Relaxed structures: NbVO5

In NbVO5, one Nb atom in 4 was replaced by Ge, Ru or Sn. All runs used one cell of 28 atoms, in which the atoms and the lattice relaxed.

Ge substituting for Nb in NbVO5 (Pnma), 1 in 4, relaxed in r2SCAN:
28
Lattice="0 5.4855 0 -0.0283 0 6.8861 11.7806 0 -0.0483" pbc="T T T"
O 0.056 0.036 0.055
O 0.056 2.706 0.055
V 7.745 4.114 0.157
O 2.33 1.371 0.298
O 7.413 2.745 1.087
O 7.413 5.483 1.087
Ge 0.674 1.371 1.173
O 4.995 1.371 1.162
O 10.837 1.371 2.058
O 1.321 0.034 2.329
O 1.321 2.709 2.329
Nb 6.618 1.371 2.368
V 1.759 4.114 3.164
O 8.305 1.371 3.31
O 5.859 0.002 3.437
O 5.859 2.741 3.437
O 3.463 4.114 3.413
V 10.036 1.371 3.561
O 10.465 0.011 4.456
O 10.465 2.732 4.456
Nb 5.08 4.114 4.519
O 1.029 4.114 4.7
O 4.246 2.748 5.741
O 6.7 4.114 5.67
O 4.246 5.481 5.741
Nb 11.201 4.114 5.85
O 9.366 4.114 6.573
V 3.922 1.371 6.704

Ge substituting for Nb in NbVO5 (Pnma), 1 in 4, relaxed in PBEsol:
28
Lattice="0 5.4845 0 -0.0198 0 6.8982 11.7972 0 -0.0339" pbc="T T T"
O 0.05 0.032 0.051
O 0.05 2.711 0.051
V 7.745 4.113 0.161
O 2.343 1.371 0.271
O 7.399 0 1.089
O 7.399 2.742 1.089
Ge 0.687 1.371 1.164
O 4.994 1.371 1.19
O 10.886 1.371 2.11
O 1.361 0.031 2.316
O 1.361 2.711 2.316
Nb 6.627 1.371 2.37
V 1.769 4.113 3.167
O 8.324 1.371 3.289
O 5.875 0.001 3.448
O 5.875 2.741 3.448
O 3.466 4.113 3.478
V 10.047 1.371 3.591
O 10.449 0.012 4.503
O 10.449 2.731 4.503
Nb 5.102 4.113 4.537
O 0.982 4.113 4.676
O 6.732 4.113 5.673
O 4.298 2.748 5.77
O 4.298 5.479 5.77
Nb 11.204 4.113 5.87
O 9.38 4.113 6.612
V 3.954 1.371 6.724

Ge substituting for Nb in NbVO5 (Pnma), 1 in 4, relaxed in r2SCAN+D3(BJ)-ATM:
28
Lattice="0 5.4777 0 -0.0365 0 6.8666 11.7523 0 -0.0624" pbc="T T T"
O 0.058 0.037 0.054
O 0.058 2.702 0.054
V 7.735 4.108 0.153
O 2.323 1.369 0.316
O 4.998 1.369 1.135
O 7.421 2.74 1.089
O 7.421 5.477 1.089
Ge 0.659 1.369 1.176
O 10.776 1.369 2.015
O 1.29 0.037 2.338
O 1.29 2.702 2.338
Nb 6.602 1.369 2.355
V 1.751 4.108 3.158
O 8.277 1.369 3.324
O 5.84 0.002 3.421
O 5.84 2.737 3.421
O 3.457 4.108 3.361
V 10.008 1.369 3.533
O 10.459 0.008 4.414
O 10.459 2.731 4.414
Nb 5.056 4.108 4.498
O 1.058 4.108 4.71
O 4.2 2.745 5.706
O 6.659 4.108 5.664
O 4.2 5.472 5.706
Nb 11.177 4.108 5.811
O 9.337 4.108 6.524
V 3.894 1.369 6.674

Ge substituting for Nb in NbVO5 (Pnma), 1 in 4, relaxed in HSE06:
28
Lattice="0 5.4665 0 -0.0179 0 6.8665 11.7548 0 -0.0306" pbc="T T T"
O 0.053 0.033 0.051
O 0.053 2.7 0.051
V 7.716 4.1 0.166
O 2.34 1.367 0.274
O 7.37 2.742 1.077
O 7.37 5.458 1.077
Ge 0.698 1.367 1.165
O 4.974 1.367 1.176
O 10.858 1.367 2.111
O 1.357 0.021 2.302
O 1.357 2.713 2.302
Nb 6.597 1.367 2.374
V 1.764 4.1 3.157
O 8.298 1.367 3.264
O 5.853 0.001 3.434
O 5.853 2.733 3.434
O 3.451 4.1 3.462
V 10.013 1.367 3.57
O 10.413 0.023 4.481
O 10.413 2.71 4.481
Nb 5.084 4.1 4.521
O 0.978 4.1 4.647
O 4.28 2.734 5.746
O 6.708 4.1 5.653
O 4.28 5.466 5.746
Nb 11.159 4.1 5.86
O 9.351 4.1 6.591
V 3.937 1.367 6.693

Ru substituting for Nb in NbVO5 (Pnma), 1 in 4, spin-polarized, relaxed in r2SCAN:
28
Lattice="0 5.5229 0 -0.0255 0 6.9223 11.8304 0 -0.0434" pbc="T T T"
O 0.027 0.022 0.028
O 0.027 2.739 0.028
O 2.36 1.381 0.231
V 7.763 4.142 0.182
Ru 0.68 1.381 1.145
O 7.423 2.764 1.087
O 7.423 5.52 1.087
O 5.011 1.381 1.184
O 10.865 1.381 2.089
O 1.377 0.024 2.37
Nb 6.621 1.381 2.375
O 1.377 2.737 2.37
V 1.786 4.142 3.223
O 8.334 1.381 3.304
O 5.894 0.001 3.449
O 5.894 2.761 3.449
O 3.479 4.142 3.523
V 10.044 1.381 3.604
O 10.455 0.005 4.48
O 10.455 2.757 4.48
Nb 5.164 4.142 4.533
O 0.985 4.142 4.724
O 6.761 4.142 5.696
O 4.338 0 5.793
O 4.338 2.761 5.793
Nb 11.18 4.142 5.838
O 9.404 4.142 6.648
V 3.998 1.381 6.711

Ru substituting for Nb in NbVO5 (Pnma), 1 in 4, spin-polarized, relaxed in PBEsol:
28
Lattice="0 5.5073 0 -0.0231 0 6.9265 11.8372 0 -0.0395" pbc="T T T"
O 0.033 0.018 0.041
O 0.033 2.736 0.041
O 2.365 1.377 0.234
V 7.762 4.13 0.182
O 7.418 0.001 1.087
Ru 0.692 1.377 1.147
O 7.418 2.753 1.087
O 5.018 1.377 1.189
O 10.911 1.377 2.121
O 1.382 0.006 2.329
O 1.382 2.748 2.329
Nb 6.627 1.377 2.374
V 1.79 4.13 3.223
O 8.345 1.377 3.283
O 5.898 0.001 3.454
O 5.898 2.752 3.454
O 3.48 4.13 3.544
V 10.051 1.377 3.615
O 10.449 0.009 4.51
O 10.449 2.744 4.51
Nb 5.17 4.13 4.543
O 0.958 4.13 4.709
O 6.765 4.13 5.698
O 4.346 2.757 5.799
Nb 11.183 4.13 5.85
O 4.346 5.504 5.799
V 4.006 1.377 6.72
O 9.408 4.13 6.661

Ru substituting for Nb in NbVO5 (Pnma), 1 in 4, spin-polarized, relaxed in r2SCAN+D3(BJ)-ATM:
28
Lattice="0 5.5152 0 -0.0287 0 6.9057 11.8106 0 -0.0489" pbc="T T T"
O 0.027 0.023 0.027
O 0.027 2.735 0.027
O 2.353 1.379 0.237
V 7.756 4.136 0.18
O 7.421 0 1.085
Ru 0.671 1.379 1.146
O 7.421 2.758 1.085
O 5.004 1.379 1.177
O 10.825 1.379 2.063
O 1.359 0.026 2.375
Nb 6.61 1.379 2.366
O 1.359 2.731 2.375
V 1.782 4.136 3.218
O 8.315 1.379 3.313
O 5.883 0.001 3.439
O 5.883 2.757 3.439
O 3.478 4.136 3.489
V 10.025 1.379 3.587
O 10.449 0.002 4.454
O 10.449 2.756 4.454
Nb 5.151 4.136 4.52
O 1.006 4.136 4.73
O 6.746 4.136 5.682
O 4.316 2.759 5.773
Nb 11.165 4.136 5.812
O 4.316 5.513 5.773
O 9.389 4.136 6.623
V 3.982 1.379 6.692

Ru substituting for Nb in NbVO5 (Pnma), 1 in 4, spin-polarized, relaxed in HSE06:
28
Lattice="0 5.4946 0 -0.019 0 6.8995 11.7906 0 -0.0324" pbc="T T T"
O 0.029 0.022 0.031
O 0.029 2.725 0.031
O 2.354 1.374 0.219
V 7.728 4.121 0.182
Ru 0.696 1.374 1.139
O 7.383 2.757 1.076
O 7.383 5.485 1.076
O 4.993 1.374 1.185
O 10.876 1.374 2.125
O 1.407 0.017 2.344
O 1.407 2.73 2.344
Nb 6.601 1.374 2.378
V 1.782 4.121 3.209
O 8.313 1.374 3.262
O 5.874 0 3.44
O 5.874 2.747 3.44
V 10.013 1.374 3.609
O 3.457 4.121 3.562
O 10.393 0.016 4.49
O 10.393 2.732 4.49
Nb 5.154 4.121 4.524
O 0.938 4.121 4.67
O 6.745 4.121 5.678
O 4.346 0.007 5.789
O 4.346 2.74 5.789
Nb 11.139 4.121 5.85
O 9.376 4.121 6.642
V 4 1.374 6.697

Sn substituting for Nb in NbVO5 (Pnma), 1 in 4, relaxed in r2SCAN:
28
Lattice="0 5.5701 0 0.0235 0 7.0022 11.9624 0 0.0401" pbc="T T T"
O 2.491 1.393 0.08
V 7.806 4.178 0.204
O 7.395 2.792 1.104
O 7.395 5.563 1.104
Sn 0.762 1.393 1.165
O 5.005 1.393 1.307
O 11.031 1.393 2.342
Nb 6.694 1.393 2.416
O 1.573 2.804 2.386
O 1.573 5.552 2.386
O 8.402 1.393 3.304
V 1.879 4.178 3.303
O 5.984 2.79 3.51
O 5.984 5.565 3.51
V 10.1 1.393 3.749
O 3.549 4.178 3.791
Nb 5.285 4.178 4.643
O 10.447 0.023 4.674
O 10.447 2.762 4.674
O 0.877 4.178 4.674
O 6.977 4.178 5.732
O 4.62 0.006 5.932
O 4.62 2.779 5.932
Nb 11.289 4.178 5.987
V 4.18 1.393 6.831
O 9.501 4.178 6.872
O 11.963 2.806 7.012
O 11.963 5.549 7.012

Sn substituting for Nb in NbVO5 (Pnma), 1 in 4, relaxed in PBEsol:
28
Lattice="0 5.5663 0 0.0206 0 7.009 11.9634 0 0.0352" pbc="T T T"
O 2.502 1.392 0.094
V 7.805 4.175 0.207
O 7.411 2.789 1.116
O 7.411 5.561 1.116
Sn 0.758 1.392 1.163
O 5.033 1.392 1.293
O 11.028 1.392 2.345
Nb 6.694 1.392 2.413
O 1.574 2.8 2.392
O 1.574 5.549 2.392
O 8.403 1.392 3.306
V 1.876 4.175 3.309
O 5.985 2.789 3.51
O 5.985 5.56 3.51
V 10.097 1.392 3.751
O 3.545 4.175 3.802
Nb 5.284 4.175 4.645
O 10.446 0.02 4.678
O 10.446 2.763 4.678
O 0.864 4.175 4.676
O 6.952 4.175 5.75
O 4.612 0.006 5.924
O 4.612 2.777 5.924
Nb 11.278 4.175 5.973
V 4.185 1.392 6.829
O 9.49 4.175 6.85
O 11.955 2.807 7.008
O 11.955 5.542 7.008

Sn substituting for Nb in NbVO5 (Pnma), 1 in 4, relaxed in r2SCAN+D3(BJ)-ATM:
28
Lattice="0 5.5606 0 0.0338 0 6.9809 11.9368 0 0.0577" pbc="T T T"
O 2.478 1.39 0.042
V 7.784 4.17 0.201
O 7.344 2.782 1.086
O 7.344 5.559 1.086
Sn 0.772 1.39 1.159
O 4.948 1.39 1.348
Nb 6.675 1.39 2.41
O 11.028 1.39 2.369
O 1.602 2.797 2.367
O 1.602 5.544 2.367
O 8.386 1.39 3.285
V 1.889 4.17 3.29
O 5.975 2.786 3.507
O 5.975 5.555 3.507
V 10.074 1.39 3.758
O 3.548 4.17 3.809
O 0.866 4.17 4.644
Nb 5.288 4.17 4.647
O 10.404 0.021 4.69
O 10.404 2.759 4.69
O 7.017 4.17 5.684
O 4.654 0.002 5.947
O 4.654 2.779 5.947
Nb 11.268 4.17 5.988
V 4.184 1.39 6.829
O 9.496 4.17 6.906
O 11.949 2.8 7.008
O 11.949 5.541 7.008

Sn substituting for Nb in NbVO5 (Pnma), 1 in 4, relaxed in HSE06:
28
Lattice="0 5.5492 0 0.0173 0 6.9842 11.921 0 0.0295" pbc="T T T"
O 2.501 1.387 0.109
V 7.779 4.162 0.21
O 7.399 2.79 1.108
O 7.399 5.533 1.108
Sn 0.768 1.387 1.166
O 5.032 1.387 1.265
O 10.99 1.387 2.329
Nb 6.656 1.387 2.411
O 1.553 2.802 2.392
O 1.553 5.522 2.392
O 8.378 1.387 3.284
V 1.863 4.162 3.305
O 5.964 2.779 3.495
O 5.964 5.544 3.495
V 10.059 1.387 3.718
O 3.53 4.162 3.778
O 10.415 0.033 4.648
O 10.415 2.742 4.648
Nb 5.263 4.162 4.62
O 0.865 4.162 4.663
O 6.907 4.162 5.745
O 4.573 0.012 5.896
O 4.573 2.762 5.896
Nb 11.234 4.162 5.965
V 4.163 1.387 6.792
O 9.457 4.162 6.812
O 11.911 2.796 6.98
O 11.911 5.528 6.98
